Relaxed structures from a DFT study of Al at the Σ5 (210)[001] symmetric tilt grain boundary in fcc Ir

They can include metastable forms and reference structures, such as a clean host or a free molecule. Learned potentials proposed many of the starting structures, and made any amorphous part.

A periodic cell (AlIr149), relaxed in r2SCAN with the first 25 atoms held:
150
Lattice="9.6125 4.2988 0 0 8.5976 0 0 0 26.6006" pbc="T T T"
Ir 0 0.479 1.174
Ir 1.923 4.778 1.174
Ir 5.767 4.778 1.174
Ir 3.845 9.077 1.174
Ir 7.69 9.077 1.174
Ir 0 3.017 1.84
Ir 3.845 3.017 1.84
Ir 1.923 7.316 1.84
Ir 5.767 7.316 1.84
Ir 7.69 11.615 1.84
Ir 0 2.996 24.702
Ir 3.845 2.996 24.702
Ir 1.923 7.295 24.702
Ir 5.767 7.295 24.702
Ir 7.69 11.594 24.702
Ir 0 0.45 25.368
Ir 1.923 4.749 25.368
Ir 5.767 4.749 25.368
Ir 3.845 9.048 25.368
Ir 7.69 9.048 25.368
Ir 1.922 2.208 26.577
Ir 0 6.507 26.577
Ir 3.845 6.507 26.577
Ir 7.69 6.507 26.577
Ir 5.767 10.806 26.577
Ir 1.922 1.299 2.748
Ir 0 5.597 2.748
Ir 7.69 5.597 2.748
Ir 5.767 9.897 2.748
Ir 3.845 5.596 2.753
Ir 1.922 3.858 3.642
Ir 5.767 3.858 3.642
Ir -0.001 8.157 3.642
Ir 3.844 8.155 3.643
Ir 7.69 8.156 3.642
Ir 3.845 2.154 4.448
Ir 1.922 6.455 4.451
Ir 5.767 6.456 4.451
Ir 9.611 6.456 4.451
Ir 7.69 10.754 4.451
Ir 3.844 4.728 5.332
Ir 7.69 4.73 5.325
Ir 1.921 9.03 5.326
Ir 5.767 9.029 5.326
Ir 9.611 9.029 5.325
Ir 1.919 3.016 6.226
Ir 5.77 3.016 6.226
Ir -0.001 7.314 6.224
Ir 3.844 7.316 6.23
Ir 7.689 7.314 6.224
Ir 0.001 1.307 7.006
Ir 1.919 5.607 7.006
Ir 5.768 5.606 7.006
Ir 3.844 9.908 7.008
Ir 7.688 9.905 7.006
Ir 3.845 3.892 7.901
Ir 7.691 3.888 7.917
Ir 1.923 8.187 7.913
Ir 5.765 8.187 7.913
Ir 9.611 8.187 7.917
Ir 1.923 2.166 8.783
Ir 0.003 6.461 8.775
Ir 3.844 6.461 8.788
Ir 7.685 6.461 8.775
Ir 5.765 10.764 8.783
Ir 1.923 4.761 9.594
Ir 5.765 4.761 9.594
Ir 9.604 4.757 9.583
Ir 3.844 9.071 9.603
Ir 7.696 9.055 9.583
Ir 3.844 3.035 10.52
Ir 1.922 7.318 10.495
Ir 5.765 7.318 10.496
Ir 9.611 7.308 10.487
Ir 7.69 11.606 10.487
Ir 1.918 1.293 11.372
Ir 3.844 5.577 11.393
Ir 7.7 5.6 11.387
Ir 5.77 9.891 11.374
Ir 9.6 9.899 11.388
Ir 1.904 3.848 12.075
Ir 5.783 3.848 12.075
Ir 3.844 8.146 12.071
Ir 7.692 8.139 12.065
Ir 9.608 12.437 12.065
Al 3.843 2.031 13.272
Ir 0.009 2.087 13.27
Ir 1.912 6.403 13.272
Ir 5.776 6.403 13.271
Ir 7.681 10.684 13.273
Ir 1.907 3.832 14.464
Ir 5.784 3.831 14.464
Ir 3.846 8.128 14.468
Ir 7.694 8.122 14.475
Ir 9.61 12.421 14.474
Ir 3.846 5.563 15.148
Ir 1.919 1.279 15.166
Ir 7.702 5.587 15.153
Ir 5.772 9.876 15.166
Ir 9.602 9.885 15.153
Ir 3.845 3.019 16.021
Ir 1.924 7.302 16.044
Ir 5.766 7.302 16.044
Ir 0 2.994 16.053
Ir 7.69 11.591 16.053
Ir 1.924 4.742 16.944
Ir 5.766 4.742 16.944
Ir 3.845 9.052 16.935
Ir 9.605 4.737 16.955
Ir 7.697 9.037 16.956
Ir 1.924 2.147 17.757
Ir 0.004 6.442 17.765
Ir 3.845 6.442 17.753
Ir 7.686 6.442 17.765
Ir 5.766 10.745 17.757
Ir -0.001 3.869 18.623
Ir 3.846 3.873 18.639
Ir 7.692 3.869 18.624
Ir 1.924 8.168 18.628
Ir 5.766 8.168 18.627
Ir 0.001 1.286 19.533
Ir 1.92 5.586 19.534
Ir 5.769 5.586 19.533
Ir 3.844 9.887 19.53
Ir 7.689 9.884 19.533
Ir 1.92 2.994 20.313
Ir 5.771 2.994 20.313
Ir 0.001 7.292 20.315
Ir 3.846 7.294 20.309
Ir 7.691 7.292 20.315
Ir 3.844 4.706 21.208
Ir 7.69 4.707 21.215
Ir 1.922 9.007 21.214
Ir 5.767 9.007 21.214
Ir 9.611 9.007 21.215
Ir 0 2.134 22.09
Ir 3.845 2.131 22.092
Ir 1.922 6.432 22.09
Ir 5.768 6.433 22.089
Ir 7.691 10.731 22.089
Ir 1.922 3.833 22.897
Ir 5.768 3.833 22.897
Ir 0 8.133 22.898
Ir 3.845 8.131 22.896
Ir 7.69 8.132 22.898
Ir 1.922 1.276 23.791
Ir 0 5.574 23.791
Ir 3.845 5.573 23.786
Ir 7.69 5.574 23.791
Ir 5.767 9.873 23.791

A slab (AlIr149), relaxed in r2SCAN with the first 25 atoms held:
150
Lattice="9.6125 4.2988 0 0 8.5976 0 0 0 38" pbc="T T F"
Ir 3.841 2.992 17.566
Ir 1.919 7.29 17.566
Ir 5.764 7.291 17.566
Ir 9.609 7.291 17.566
Ir 7.686 11.589 17.566
Ir 1.919 4.738 18.228
Ir 5.764 4.738 18.228
Ir 9.609 4.738 18.228
Ir 3.841 9.037 18.228
Ir 7.686 9.037 18.228
Ir 1.919 2.225 19.44
Ir 3.841 6.523 19.44
Ir 7.686 6.523 19.44
Ir 5.764 10.822 19.44
Ir 9.609 10.822 19.44
Ir 1.919 4.814 20.633
Ir 5.764 4.814 20.633
Ir 9.609 4.814 20.633
Ir 3.841 9.113 20.633
Ir 7.686 9.113 20.633
Ir 3.841 3.043 21.301
Ir 1.919 7.341 21.301
Ir 5.764 7.341 21.301
Ir 9.609 7.341 21.301
Ir 7.686 11.64 21.301
Ir -0.001 2.116 6.497
Ir 3.845 2.116 6.497
Ir 1.922 6.415 6.497
Ir 5.767 6.415 6.497
Ir 7.689 10.713 6.497
Ir 1.921 3.824 7.242
Ir 5.766 3.824 7.242
Ir 3.843 8.123 7.242
Ir 7.688 8.123 7.242
Ir 9.611 12.421 7.242
Ir 1.921 1.226 7.984
Ir 3.843 5.525 7.984
Ir 7.688 5.525 7.984
Ir 5.766 9.824 7.984
Ir 9.611 9.824 7.984
Ir 3.843 3.009 8.925
Ir 1.92 7.308 8.925
Ir 5.765 7.308 8.925
Ir 9.61 7.308 8.925
Ir 7.688 11.607 8.925
Ir 1.92 4.729 9.799
Ir 5.765 4.729 9.799
Ir 9.61 4.729 9.799
Ir 3.843 9.027 9.799
Ir 7.688 9.027 9.799
Ir 1.92 2.125 10.61
Ir 3.843 6.423 10.61
Ir 7.687 6.423 10.61
Ir 5.765 10.722 10.61
Ir 9.61 10.722 10.61
Ir 3.842 3.847 11.489
Ir 7.687 3.847 11.49
Ir 1.92 8.146 11.489
Ir 5.765 8.146 11.489
Ir 9.61 8.146 11.489
Ir 1.919 5.561 12.367
Ir 5.764 5.561 12.367
Ir 9.609 5.561 12.367
Ir 3.841 9.86 12.367
Ir 7.686 9.86 12.367
Ir 1.92 2.974 13.169
Ir 5.765 2.974 13.169
Ir 3.842 7.273 13.17
Ir 7.687 7.273 13.169
Ir 9.61 11.572 13.17
Ir 3.842 4.699 14.084
Ir 7.687 4.7 14.084
Ir 1.919 8.998 14.084
Ir 5.764 8.998 14.084
Ir 9.609 8.998 14.084
Ir 3.842 2.119 14.94
Ir 1.919 6.417 14.94
Ir 5.764 6.418 14.94
Ir 9.609 6.418 14.94
Ir 7.687 10.716 14.94
Ir 1.919 3.819 15.751
Ir 5.764 3.819 15.751
Ir 3.842 8.118 15.751
Ir 7.687 8.118 15.751
Ir 9.609 12.417 15.751
Ir 1.918 1.272 16.656
Ir 3.841 5.572 16.656
Ir 7.686 5.572 16.657
Ir 5.763 9.87 16.656
Ir 9.608 9.87 16.656
Ir 1.919 1.322 22.218
Ir 3.84 5.625 22.215
Ir 7.686 5.623 22.215
Ir 5.763 9.922 22.216
Ir 9.609 9.923 22.215
Ir 1.92 3.882 23.091
Ir 5.766 3.886 23.097
Ir 3.842 8.186 23.097
Ir 7.685 8.185 23.097
Ir 9.609 12.485 23.097
Ir 3.843 2.185 23.915
Ir 1.919 6.48 23.924
Ir 5.761 6.482 23.911
Ir 9.607 6.484 23.915
Ir 7.689 10.781 23.911
Ir 3.847 4.754 24.797
Ir 7.687 4.756 24.794
Ir 1.919 9.056 24.8
Ir 5.765 9.054 24.794
Ir 9.604 9.054 24.797
Ir 1.918 3.044 25.67
Ir 5.763 3.043 25.667
Ir 3.847 7.34 25.676
Ir 7.687 7.341 25.666
Ir 9.604 11.639 25.676
Ir 1.92 5.641 26.461
Ir 5.767 5.636 26.508
Ir 9.611 5.634 26.5
Ir 3.841 9.932 26.5
Ir 7.685 9.934 26.509
Ir 0.002 3.912 27.383
Ir 3.837 3.912 27.383
Ir 7.685 3.913 27.372
Ir 1.919 8.206 27.389
Ir 5.766 8.211 27.372
Ir 1.921 2.219 28.228
Ir 0.004 6.5 28.22
Ir 3.837 6.5 28.22
Ir 7.682 6.502 28.202
Ir 5.77 10.801 28.202
Ir 1.919 4.803 29.055
Ir 5.767 4.779 29.073
Ir 9.604 4.795 29.066
Ir 3.847 9.095 29.066
Ir 7.684 9.077 29.072
Ir 0.011 3.018 30.018
Ir 3.832 3.019 30.019
Ir 1.921 7.291 30.037
Ir 5.768 7.319 29.989
Ir 7.686 11.617 29.988
Ir 1.92 1.275 30.736
Ir 3.863 5.61 30.774
Ir 7.686 5.61 30.769
Ir 5.768 9.908 30.769
Ir 9.591 9.91 30.775
Al 1.921 3.888 31.455
Ir 5.771 3.875 31.491
Ir 3.865 8.192 31.5
Ir 7.685 8.176 31.491
Ir 9.59 12.492 31.499

A slab (AlIr149), relaxed in r2SCAN with the first 25 atoms held:
150
Lattice="9.6125 4.2988 0 0 8.5976 0 0 0 38" pbc="T T F"
Ir 3.841 2.992 17.566
Ir 1.919 7.29 17.566
Ir 5.764 7.291 17.566
Ir 9.609 7.291 17.566
Ir 7.686 11.589 17.566
Ir 1.919 4.738 18.228
Ir 5.764 4.738 18.228
Ir 9.609 4.738 18.228
Ir 3.841 9.037 18.228
Ir 7.686 9.037 18.228
Ir 1.919 2.225 19.44
Ir 3.841 6.523 19.44
Ir 7.686 6.523 19.44
Ir 5.764 10.822 19.44
Ir 9.609 10.822 19.44
Ir 1.919 4.814 20.633
Ir 5.764 4.814 20.633
Ir 9.609 4.814 20.633
Ir 3.841 9.113 20.633
Ir 7.686 9.113 20.633
Ir 3.841 3.043 21.301
Ir 1.919 7.341 21.301
Ir 5.764 7.341 21.301
Ir 9.609 7.341 21.301
Ir 7.686 11.64 21.301
Al 3.844 4.636 5.723
Ir 3.843 2.132 6.457
Ir 1.972 6.394 6.454
Ir 5.716 6.395 6.454
Ir 9.593 6.399 6.494
Ir 7.708 10.698 6.494
Ir 1.898 3.814 7.228
Ir 5.789 3.815 7.228
Ir 0.003 8.122 7.237
Ir 7.684 8.123 7.237
Ir 3.844 8.15 7.247
Ir 1.919 1.233 7.967
Ir 0.017 5.535 7.965
Ir 7.669 5.535 7.966
Ir 5.766 9.831 7.967
Ir 3.843 5.572 8.098
Ir 3.843 2.995 8.929
Ir 1.921 7.309 8.917
Ir 5.765 7.309 8.917
Ir 9.596 7.306 8.926
Ir 7.702 11.604 8.926
Ir -0.001 0.432 9.796
Ir 1.92 4.726 9.799
Ir 5.767 4.726 9.799
Ir 3.843 9.026 9.788
Ir 7.687 9.03 9.796
Ir 1.916 2.13 10.605
Ir 0.007 6.426 10.608
Ir 3.843 6.434 10.646
Ir 7.679 6.426 10.608
Ir 5.769 10.727 10.605
Ir 3.842 3.844 11.49
Ir 7.692 3.846 11.486
Ir 9.605 8.145 11.486
Ir 1.922 8.154 11.493
Ir 5.762 8.154 11.492
Ir 1.918 5.561 12.374
Ir 5.765 5.561 12.374
Ir 9.605 5.563 12.364
Ir 3.841 9.865 12.368
Ir 7.69 9.862 12.364
Ir 1.916 2.976 13.168
Ir 5.768 2.976 13.168
Ir 0 7.274 13.17
Ir 3.842 7.278 13.176
Ir 7.684 7.273 13.17
Ir 3.842 4.699 14.084
Ir 7.689 4.7 14.085
Ir 1.921 8.999 14.079
Ir 5.763 8.999 14.079
Ir 9.608 8.999 14.085
Ir 3.842 2.123 14.943
Ir 1.921 6.418 14.943
Ir 5.763 6.418 14.943
Ir 9.609 6.418 14.939
Ir 7.687 10.717 14.939
Ir 1.918 3.818 15.751
Ir 5.766 3.818 15.751
Ir 3.841 8.12 15.755
Ir 7.685 8.119 15.75
Ir 9.611 12.417 15.751
Ir 1.919 1.271 16.653
Ir 3.841 5.573 16.659
Ir 7.687 5.572 16.658
Ir 5.763 9.87 16.654
Ir 9.608 9.871 16.657
Ir 1.919 1.321 22.219
Ir 3.84 5.624 22.217
Ir 7.687 5.623 22.216
Ir 5.762 9.922 22.216
Ir 9.61 9.922 22.218
Ir 1.919 3.882 23.093
Ir 5.765 3.886 23.097
Ir 3.842 8.184 23.095
Ir 7.686 8.185 23.097
Ir 9.609 12.483 23.095
Ir 3.841 2.184 23.915
Ir 1.918 6.476 23.931
Ir 5.763 6.481 23.912
Ir 9.608 6.483 23.915
Ir 7.686 10.78 23.912
Ir 3.847 4.753 24.801
Ir 7.689 4.754 24.793
Ir 1.919 9.055 24.796
Ir 5.762 9.053 24.793
Ir 9.604 9.053 24.802
Ir 1.919 3.044 25.674
Ir 5.759 3.044 25.665
Ir 3.846 7.335 25.675
Ir 7.691 7.342 25.664
Ir 9.605 11.634 25.675
Ir -0.001 1.332 26.497
Ir 1.92 5.63 26.491
Ir 5.774 5.638 26.506
Ir 3.84 9.929 26.497
Ir 7.678 9.937 26.506
Ir 0.003 3.912 27.391
Ir 3.836 3.912 27.391
Ir 7.684 3.913 27.37
Ir 1.919 8.205 27.376
Ir 5.768 8.211 27.37
Ir 1.92 2.226 28.233
Ir 0.004 6.502 28.209
Ir 3.837 6.502 28.208
Ir 7.694 6.507 28.206
Ir 5.759 10.806 28.206
Ir 1.919 4.779 29.125
Ir 5.786 4.78 29.063
Ir 9.608 4.792 29.057
Ir 3.843 9.091 29.057
Ir 7.665 9.079 29.063
Ir 0.048 3.035 30.008
Ir 3.792 3.035 30.01
Ir 1.922 7.264 30.037
Ir 5.769 7.317 29.995
Ir 7.685 11.615 29.995
Ir 1.921 1.255 30.7
Ir 3.896 5.617 30.724
Ir 9.558 9.917 30.726
Ir 7.702 5.619 30.763
Ir 5.75 9.917 30.762
Ir 5.744 3.878 31.469
Ir 3.861 8.19 31.487
Ir 7.712 8.177 31.469
Ir 9.595 12.489 31.486

A slab (AlIr149), relaxed in r2SCAN with the first 25 atoms held:
150
Lattice="9.6125 4.2988 0 0 8.5976 0 0 0 38" pbc="T T F"
Ir 3.841 2.992 17.566
Ir 1.919 7.29 17.566
Ir 5.764 7.291 17.566
Ir 9.609 7.291 17.566
Ir 7.686 11.589 17.566
Ir 1.919 4.738 18.228
Ir 5.764 4.738 18.228
Ir 9.609 4.738 18.228
Ir 3.841 9.037 18.228
Ir 7.686 9.037 18.228
Ir 1.919 2.225 19.44
Ir 3.841 6.523 19.44
Ir 7.686 6.523 19.44
Ir 5.764 10.822 19.44
Ir 9.609 10.822 19.44
Ir 1.919 4.814 20.633
Ir 5.764 4.814 20.633
Ir 9.609 4.814 20.633
Ir 3.841 9.113 20.633
Ir 7.686 9.113 20.633
Ir 3.841 3.043 21.301
Ir 1.919 7.341 21.301
Ir 5.764 7.341 21.301
Ir 9.609 7.341 21.301
Ir 7.686 11.64 21.301
Ir 1.929 6.408 6.511
Ir 5.76 6.409 6.51
Ir 9.604 6.406 6.5
Ir 7.695 10.706 6.499
Ir 3.845 2.18 6.582
Ir 1.921 3.831 7.241
Ir 5.766 3.832 7.24
Ir 3.842 8.139 7.25
Ir 7.701 8.119 7.245
Ir 9.597 12.416 7.244
Ir 1.919 1.216 7.99
Ir 7.692 5.533 8.005
Ir 3.843 5.552 8.034
Ir 5.767 9.815 7.992
Ir 9.607 9.831 8.003
Ir 0.016 3.012 8.926
Al 3.843 3.019 8.938
Ir 1.918 7.306 8.931
Ir 5.768 7.306 8.931
Ir 7.67 11.61 8.927
Ir 1.923 4.718 9.788
Ir 5.762 4.718 9.787
Ir 9.604 4.73 9.806
Ir 3.843 9.031 9.796
Ir 7.694 9.03 9.806
Ir 1.93 2.125 10.598
Ir 3.843 6.405 10.62
Ir 7.696 6.438 10.62
Ir 5.755 10.723 10.599
Ir 9.601 10.738 10.621
Ir 7.689 3.839 11.485
Ir 3.842 3.853 11.492
Ir 1.919 8.146 11.492
Ir 5.766 8.146 11.492
Ir 9.608 8.137 11.485
Ir 1.916 5.559 12.364
Ir 5.767 5.559 12.364
Ir 9.604 5.557 12.376
Ir 3.841 9.87 12.359
Ir 7.691 9.855 12.377
Ir 1.917 2.975 13.166
Ir 5.768 2.975 13.166
Ir -0.001 7.274 13.179
Ir 3.842 7.274 13.17
Ir 7.685 7.274 13.18
Ir 3.842 4.701 14.086
Ir 7.689 4.699 14.078
Ir 1.92 9.001 14.082
Ir 5.763 9.002 14.082
Ir 9.607 8.998 14.078
Ir 3.842 2.121 14.938
Ir 1.918 6.419 14.94
Ir 5.766 6.42 14.94
Ir 9.608 6.419 14.942
Ir 7.687 10.717 14.943
Ir 1.915 3.821 15.751
Ir 5.768 3.822 15.751
Ir 3.841 8.12 15.753
Ir 7.686 8.118 15.755
Ir 9.611 12.417 15.755
Ir 3.841 5.565 16.642
Ir 1.918 1.274 16.655
Ir 7.686 5.57 16.656
Ir 5.763 9.872 16.656
Ir 9.608 9.869 16.656
Ir 1.919 1.322 22.217
Ir 3.841 5.621 22.216
Ir 7.686 5.622 22.217
Ir 5.763 9.92 22.217
Ir 9.608 9.92 22.217
Ir 1.92 3.884 23.097
Ir 5.765 3.884 23.097
Ir 3.842 8.183 23.098
Ir 7.688 8.184 23.098
Ir 9.609 12.482 23.098
Ir 3.841 2.182 23.914
Ir 1.919 6.48 23.914
Ir 5.763 6.48 23.913
Ir 9.609 6.481 23.914
Ir 7.686 10.779 23.913
Ir 3.842 4.752 24.797
Ir 7.687 4.752 24.798
Ir 1.92 9.051 24.798
Ir 5.765 9.051 24.798
Ir 9.61 9.051 24.797
Ir 1.919 3.038 25.672
Ir 5.764 3.038 25.672
Ir 3.841 7.336 25.672
Ir 7.686 7.336 25.672
Ir 9.609 11.635 25.672
Ir 1.92 5.629 26.497
Ir 5.765 5.63 26.497
Ir 9.61 5.63 26.497
Ir 3.842 9.928 26.497
Ir 7.687 9.928 26.497
Ir 3.842 3.906 27.38
Ir 7.687 3.906 27.381
Ir 1.919 8.205 27.381
Ir 5.764 8.205 27.381
Ir 9.609 8.205 27.381
Ir 1.921 2.207 28.215
Ir 3.843 6.506 28.215
Ir 7.688 6.506 28.215
Ir 5.766 10.804 28.215
Ir 9.611 10.804 28.215
Ir 1.919 4.79 29.067
Ir 5.764 4.79 29.067
Ir 9.609 4.79 29.067
Ir 3.842 9.089 29.067
Ir 7.687 9.089 29.067
Ir -0.001 3.008 30.01
Ir 3.844 3.008 30.01
Ir 1.922 7.307 30.01
Ir 5.767 7.307 30.01
Ir 7.689 11.605 30.01
Ir 1.921 1.306 30.762
Ir 3.843 5.605 30.762
Ir 7.688 5.605 30.762
Ir 5.766 9.904 30.762
Ir 9.611 9.904 30.762
Ir 1.922 3.89 31.498
Ir 5.767 3.89 31.498
Ir 0 8.188 31.498
Ir 3.845 8.189 31.498
Ir 7.69 8.189 31.498

A slab (Ir150), relaxed in r2SCAN with the first 25 atoms held:
150
Lattice="9.6125 4.2988 0 0 8.5976 0 0 0 38" pbc="T T F"
Ir 3.841 2.992 17.566
Ir 1.919 7.29 17.566
Ir 5.764 7.291 17.566
Ir 9.609 7.291 17.566
Ir 7.686 11.589 17.566
Ir 1.919 4.738 18.228
Ir 5.764 4.738 18.228
Ir 9.609 4.738 18.228
Ir 3.841 9.037 18.228
Ir 7.686 9.037 18.228
Ir 1.919 2.225 19.44
Ir 3.841 6.523 19.44
Ir 7.686 6.523 19.44
Ir 5.764 10.822 19.44
Ir 9.609 10.822 19.44
Ir 1.919 4.814 20.633
Ir 5.764 4.814 20.633
Ir 9.609 4.814 20.633
Ir 3.841 9.113 20.633
Ir 7.686 9.113 20.633
Ir 3.841 3.043 21.301
Ir 1.919 7.341 21.301
Ir 5.764 7.341 21.301
Ir 9.609 7.341 21.301
Ir 7.686 11.64 21.301
Ir 3.844 4.674 5.711
Ir 3.844 2.153 6.469
Ir 1.976 6.379 6.477
Ir 5.712 6.38 6.477
Ir 9.599 6.398 6.496
Ir 7.703 10.696 6.496
Ir 1.868 3.823 7.18
Ir 5.817 3.824 7.182
Ir 0.014 8.117 7.227
Ir 7.672 8.116 7.228
Ir 3.843 8.15 7.222
Ir 1.924 1.232 7.982
Ir 0.008 5.546 7.991
Ir 7.678 5.546 7.991
Ir 5.763 9.83 7.982
Ir 3.844 5.554 8.104
Ir 3.843 2.994 8.945
Ir 1.916 7.321 8.933
Ir 5.77 7.321 8.933
Ir 9.598 7.304 8.918
Ir 7.7 11.603 8.917
Ir 0.005 0.42 9.789
Ir 1.912 4.722 9.796
Ir 5.774 4.721 9.796
Ir 3.843 9.027 9.778
Ir 7.681 9.018 9.789
Ir 1.918 2.128 10.604
Ir 0.005 6.421 10.621
Ir 3.843 6.426 10.617
Ir 7.68 6.422 10.621
Ir 5.768 10.726 10.604
Ir 3.842 3.841 11.489
Ir 7.693 3.843 11.486
Ir 9.603 8.141 11.486
Ir 1.929 8.15 11.502
Ir 5.755 8.15 11.501
Ir 1.922 5.559 12.368
Ir 5.761 5.56 12.369
Ir 9.608 5.562 12.358
Ir 3.841 9.859 12.367
Ir 7.687 9.861 12.359
Ir 1.918 2.974 13.168
Ir 5.766 2.973 13.168
Ir 3.843 7.279 13.194
Ir 7.686 7.272 13.172
Ir 9.611 11.571 13.172
Ir 3.842 4.7 14.081
Ir 7.689 4.699 14.086
Ir 1.92 8.998 14.082
Ir 5.764 8.998 14.082
Ir 9.607 8.997 14.085
Ir 3.842 2.122 14.94
Ir 1.919 6.416 14.94
Ir 5.765 6.416 14.94
Ir 9.609 6.418 14.938
Ir 7.687 10.717 14.939
Ir 1.918 3.819 15.751
Ir 5.765 3.818 15.751
Ir 3.841 8.121 15.762
Ir 7.685 8.119 15.752
Ir 9.611 12.418 15.751
Ir 1.918 1.273 16.656
Ir 3.841 5.572 16.659
Ir 7.687 5.572 16.657
Ir 5.763 9.871 16.656
Ir 9.607 9.87 16.656
Ir 1.919 1.32 22.219
Ir 3.84 5.624 22.217
Ir 7.687 5.623 22.215
Ir 5.762 9.922 22.215
Ir 9.61 9.922 22.217
Ir 1.92 3.881 23.092
Ir 5.765 3.886 23.096
Ir 3.842 8.183 23.096
Ir 7.687 8.185 23.096
Ir 9.609 12.482 23.095
Ir 3.841 2.183 23.914
Ir 1.918 6.475 23.93
Ir 5.764 6.481 23.911
Ir 9.608 6.482 23.914
Ir 7.686 10.779 23.912
Ir 3.847 4.753 24.8
Ir 7.689 4.753 24.792
Ir 1.919 9.055 24.796
Ir 5.763 9.052 24.792
Ir 9.604 9.052 24.801
Ir 1.919 3.043 25.673
Ir 5.76 3.043 25.664
Ir 3.846 7.334 25.673
Ir 7.691 7.341 25.664
Ir 9.605 11.633 25.674
Ir -0.001 1.331 26.496
Ir 1.92 5.629 26.49
Ir 5.774 5.637 26.505
Ir 3.84 9.928 26.496
Ir 7.678 9.936 26.505
Ir 0.003 3.911 27.389
Ir 3.836 3.911 27.39
Ir 7.684 3.912 27.368
Ir 1.919 8.204 27.375
Ir 5.768 8.21 27.369
Ir 1.92 2.225 28.232
Ir 0.004 6.501 28.207
Ir 3.837 6.501 28.206
Ir 7.694 6.506 28.205
Ir 5.759 10.805 28.204
Ir 1.919 4.778 29.123
Ir 5.786 4.779 29.062
Ir 9.608 4.791 29.056
Ir 3.843 9.09 29.056
Ir 7.665 9.078 29.061
Ir 0.049 3.034 30.007
Ir 3.792 3.034 30.009
Ir 1.922 7.263 30.035
Ir 5.769 7.316 29.993
Ir 7.685 11.614 29.994
Ir 1.921 1.254 30.698
Ir 3.896 5.615 30.723
Ir 9.558 9.916 30.724
Ir 7.702 5.618 30.761
Ir 5.75 9.916 30.76
Ir 5.744 3.876 31.467
Ir 3.861 8.189 31.485
Ir 7.712 8.175 31.467
Ir 9.595 12.488 31.484
